Relaxed structures: R-3m KNdTe2(10-14) on P-4m2 InGaSb2(100) [zincblende (110)]

2 cells of KNdTe2(10-14) on 3 of InGaSb2(100), with [1-210] along [010]; the film is strained by −1.2% and −3.3% in the plane and +1.0% along its normal. The learned potential PET-MAD placed the film on the substrate, for up to three pairs of terminations. DFT then relaxed up to 6 Å on each side of the interface, with the rest of the substrate held and the rest of the film rigid, and the same atoms of each slab alone.

The interface (15 Ga, 15 In, 14 K, 14 Nd, 30 Sb and 28 Te atoms), relaxed in r2SCAN+rVV10:
116
Lattice="4.4447 0 0 0 19.1647 0 0 0 57.6" pbc="T T F"
Sb 4.442 1.559 6.833
Sb 4.442 7.947 6.833
Sb 4.442 14.336 6.833
Ga 2.219 2.757 7.694
Ga 2.219 9.146 7.694
Ga 2.219 15.534 7.694
In 0.003 0.08 9.266
In 0.003 6.468 9.266
In 0.003 12.856 9.266
Sb 2.222 4.736 9.426
Sb 2.222 11.124 9.426
Sb 2.222 17.512 9.426
Sb 0 1.708 11.594
Ga 2.222 3.194 11.594
Sb 0 8.096 11.594
Ga 2.222 9.582 11.594
Sb 0 14.484 11.594
Ga 2.222 15.971 11.594
In 0 0 13.816
Sb 2.222 4.681 13.816
In 0 6.388 13.816
Sb 2.222 11.069 13.816
In 0 12.776 13.816
Sb 2.222 17.457 13.816
Sb 0 1.708 16.038
Ga 2.222 3.194 16.038
Sb 0 8.096 16.038
Ga 2.222 9.582 16.038
Sb 0 14.484 16.038
Ga 2.222 15.971 16.038
In 0 0 18.261
Sb 2.222 4.681 18.261
In 0 6.388 18.261
Sb 2.222 11.069 18.261
In 0 12.776 18.261
Sb 2.222 17.457 18.261
Sb 0 1.708 20.483
Ga 2.222 3.194 20.483
Sb 0 8.096 20.483
Ga 2.222 9.582 20.483
Sb 0 14.484 20.483
Ga 2.222 15.971 20.483
Sb 2.216 4.785 22.631
Sb 2.216 17.472 22.627
Sb 2.217 11.034 22.744
In 4.439 12.774 22.747
In 4.438 19.132 22.669
In 4.438 6.509 22.837
Ga 2.212 3.146 24.674
Sb 4.434 1.708 24.841
Sb 4.435 14.592 24.897
Ga 2.213 16.069 24.854
Ga 2.211 9.66 25.068
Sb 4.434 8.106 25.239
In 4.433 18.98 26.899
Sb 2.209 4.222 27.037
In 4.431 5.862 27.08
In 4.429 12.903 27.111
Sb 2.211 17.345 27.138
Sb 2.208 11.157 27.268
Te 4.428 14.516 29.616
K 2.206 7.949 29.676
Te 4.428 0.889 30.11
Nd 2.206 3.177 30.151
Te 4.428 5.445 30.171
Nd 2.206 12.354 30.257
K 2.204 17.205 30.376
Te 4.428 10.212 30.559
Te 2.205 3.073 33.335
Te 2.205 12.659 33.408
Nd 4.427 0.871 33.502
K 4.427 15.171 33.528
K 4.427 5.686 33.601
Nd 4.427 10.402 33.617
Te 2.204 17.801 33.706
Te 2.205 8.196 33.76
Te 4.429 0.978 36.74
Te 4.429 10.56 36.74
K 2.204 3.488 36.914
Nd 2.204 8.283 36.913
K 2.204 13.07 36.914
Nd 2.204 17.865 36.913
Te 4.424 6.001 37.088
Te 4.424 15.583 37.088
Te 2.207 8.408 40.103
Te 2.207 17.99 40.103
K 4.426 1.335 40.278
Nd 4.426 6.13 40.276
K 4.426 10.918 40.278
Nd 4.426 15.712 40.276
Te 2.201 3.848 40.452
Te 2.201 13.431 40.452
Te 4.429 6.255 43.467
Te 4.429 15.837 43.467
Nd 2.204 3.978 43.64
K 2.204 8.765 43.641
Nd 2.204 13.56 43.64
K 2.204 18.348 43.641
Te 4.424 1.696 43.816
Te 4.424 11.278 43.816
Te 2.202 3.969 46.906
Te 2.202 13.551 46.906
Nd 4.426 1.73 47.058
K 4.425 6.496 47.071
Te 2.199 9.035 47.096
Nd 4.426 11.312 47.058
K 4.425 16.078 47.071
Te 2.199 18.617 47.096
Nd 2.203 8.929 50.241
Nd 2.203 18.511 50.241
Te 4.428 1.633 50.319
Te 4.428 11.216 50.319
K 2.207 4.25 50.468
K 2.207 13.833 50.468
Te 4.425 6.818 50.692
Te 4.425 16.401 50.692

The strained slab of R-3m KNdTe2(10-14) alone (14 K, 14 Nd and 28 Te atoms), relaxed in r2SCAN+rVV10:
56
Lattice="4.4447 0 0 0 19.1647 0 0 0 34.56" pbc="T T F"
Te 4.426 5.173 6.968
Te 4.426 14.755 6.967
K 2.204 7.794 7.07
K 2.204 17.377 7.071
Te 4.426 0.85 7.338
Te 4.426 10.432 7.338
Nd 2.204 3.094 7.463
Nd 2.204 12.676 7.463
Nd 4.426 0.737 10.535
Te 2.203 2.995 10.522
K 4.425 5.582 10.512
Nd 4.426 10.319 10.535
Te 2.203 12.578 10.521
K 4.426 15.164 10.51
Te 2.203 8.122 10.695
Te 2.203 17.705 10.695
Te 4.428 0.822 13.735
Te 4.428 10.405 13.735
K 2.202 3.333 13.91
Nd 2.203 8.127 13.908
K 2.202 12.915 13.91
Nd 2.203 17.71 13.908
Te 4.422 5.845 14.084
Te 4.422 15.428 14.084
Te 2.205 8.252 17.099
Te 2.205 17.834 17.099
K 4.425 1.18 17.273
Nd 4.425 5.975 17.272
K 4.425 10.762 17.273
Nd 4.425 15.557 17.272
Te 2.2 3.693 17.448
Te 2.2 13.275 17.448
Te 4.428 6.099 20.462
Te 4.428 15.682 20.462
Nd 2.203 3.822 20.636
K 2.202 8.61 20.637
Nd 2.203 13.405 20.636
K 2.202 18.192 20.637
Te 4.422 1.54 20.811
Te 4.422 11.123 20.811
Te 2.2 3.814 23.902
Te 2.2 13.396 23.902
Nd 4.424 1.575 24.054
K 4.423 6.34 24.066
Te 2.198 8.879 24.091
Nd 4.424 11.157 24.054
K 4.423 15.923 24.066
Te 2.198 18.462 24.091
Nd 2.202 8.774 27.236
Nd 2.202 18.356 27.236
Te 4.427 1.478 27.315
Te 4.427 11.06 27.315
K 2.205 4.095 27.464
K 2.205 13.677 27.464
Te 4.424 6.663 27.688
Te 4.424 16.245 27.688

The interface (15 Ga, 15 In, 14 K, 14 Nd, 30 Sb and 28 Te atoms), relaxed in r2SCAN+rVV10:
116
Lattice="4.4447 0 0 0 19.1647 0 0 0 57.6" pbc="T T F"
Sb 2.215 4.46 6.706
Sb 2.215 10.848 6.706
Sb 2.215 17.236 6.706
In 4.438 5.939 7.456
In 4.438 12.327 7.456
In 4.438 18.715 7.456
Sb 0.003 1.752 9.148
Ga 2.228 3.246 9.088
Sb 0.003 8.14 9.148
Ga 2.228 9.634 9.088
Sb 0.003 14.528 9.148
Ga 2.228 16.023 9.088
In 0 0 11.365
Sb 2.222 4.681 11.365
In 0 6.388 11.365
Sb 2.222 11.069 11.365
In 0 12.776 11.365
Sb 2.222 17.457 11.365
Sb 0 1.708 13.588
Ga 2.222 3.194 13.588
Sb 0 8.096 13.588
Ga 2.222 9.582 13.588
Sb 0 14.484 13.588
Ga 2.222 15.971 13.588
In 0 0 15.81
Sb 2.222 4.681 15.81
In 0 6.388 15.81
Sb 2.222 11.069 15.81
In 0 12.776 15.81
Sb 2.222 17.457 15.81
Sb 0 1.708 18.032
Ga 2.222 3.194 18.032
Sb 0 8.096 18.032
Ga 2.222 9.582 18.032
Sb 0 14.484 18.032
Ga 2.222 15.971 18.032
In 0 0 20.255
Sb 2.222 4.681 20.255
In 0 6.388 20.255
Sb 2.222 11.069 20.255
In 0 12.776 20.255
Sb 2.222 17.457 20.255
Ga 2.22 3.153 22.43
Sb 4.443 1.648 22.546
Sb 4.442 8.138 22.458
Ga 2.22 9.62 22.497
Sb 4.443 14.458 22.536
Ga 2.221 15.955 22.453
Sb 2.219 4.814 24.492
In 4.441 6.498 24.724
Sb 2.22 17.471 24.705
Sb 2.219 11.026 24.777
In 4.441 12.73 24.78
In 4.442 0.048 24.909
Ga 2.219 2.952 26.303
Ga 2.218 15.488 26.442
Ga 2.216 9.299 26.869
Sb 4.439 7.849 27.123
Sb 4.441 1.788 27.186
Sb 4.44 14.268 27.211
Te 2.216 10.548 29.376
K 4.438 17.337 30.096
Nd 4.438 12.647 30.201
Te 2.216 0.635 30.346
Te 2.216 5.03 30.404
K 4.439 7.728 30.432
Nd 4.439 2.757 30.469
Te 2.216 14.814 30.498
Te 4.437 12.395 33.348
Te 4.437 2.866 33.603
Nd 2.215 5.068 33.596
Nd 2.215 14.659 33.648
K 2.215 0.272 33.713
K 2.215 9.868 33.666
Te 4.437 7.318 33.82
Te 4.437 16.851 33.812
Te 2.216 4.937 36.826
Te 2.216 14.52 36.826
K 4.436 2.427 37.001
Nd 4.436 7.215 37
K 4.436 12.009 37.001
Nd 4.436 16.797 37
Te 2.211 9.497 37.175
Te 2.211 19.079 37.175
Te 4.439 7.09 40.19
Te 4.439 16.672 40.19
K 2.213 4.58 40.364
Nd 2.214 9.367 40.363
K 2.213 14.162 40.364
Nd 2.214 18.95 40.363
Te 4.433 2.067 40.539
Te 4.433 11.649 40.539
Te 2.216 9.242 43.554
Te 2.216 18.825 43.554
Nd 4.436 1.938 43.727
K 4.436 6.732 43.728
Nd 4.436 11.52 43.727
K 4.436 16.315 43.728
Te 2.211 4.22 43.902
Te 2.211 13.802 43.902
Te 4.434 1.946 46.993
Te 4.434 11.529 46.993
Nd 2.213 4.185 47.145
Nd 2.213 13.767 47.145
Te 4.431 6.463 47.182
K 2.212 9.002 47.157
Te 4.431 16.045 47.182
K 2.212 18.584 47.157
Nd 4.435 6.569 50.327
Nd 4.435 16.151 50.327
Te 2.216 4.282 50.406
Te 2.216 13.864 50.406
K 4.438 1.665 50.555
K 4.438 11.247 50.555
Te 2.212 8.679 50.779
Te 2.212 18.262 50.779
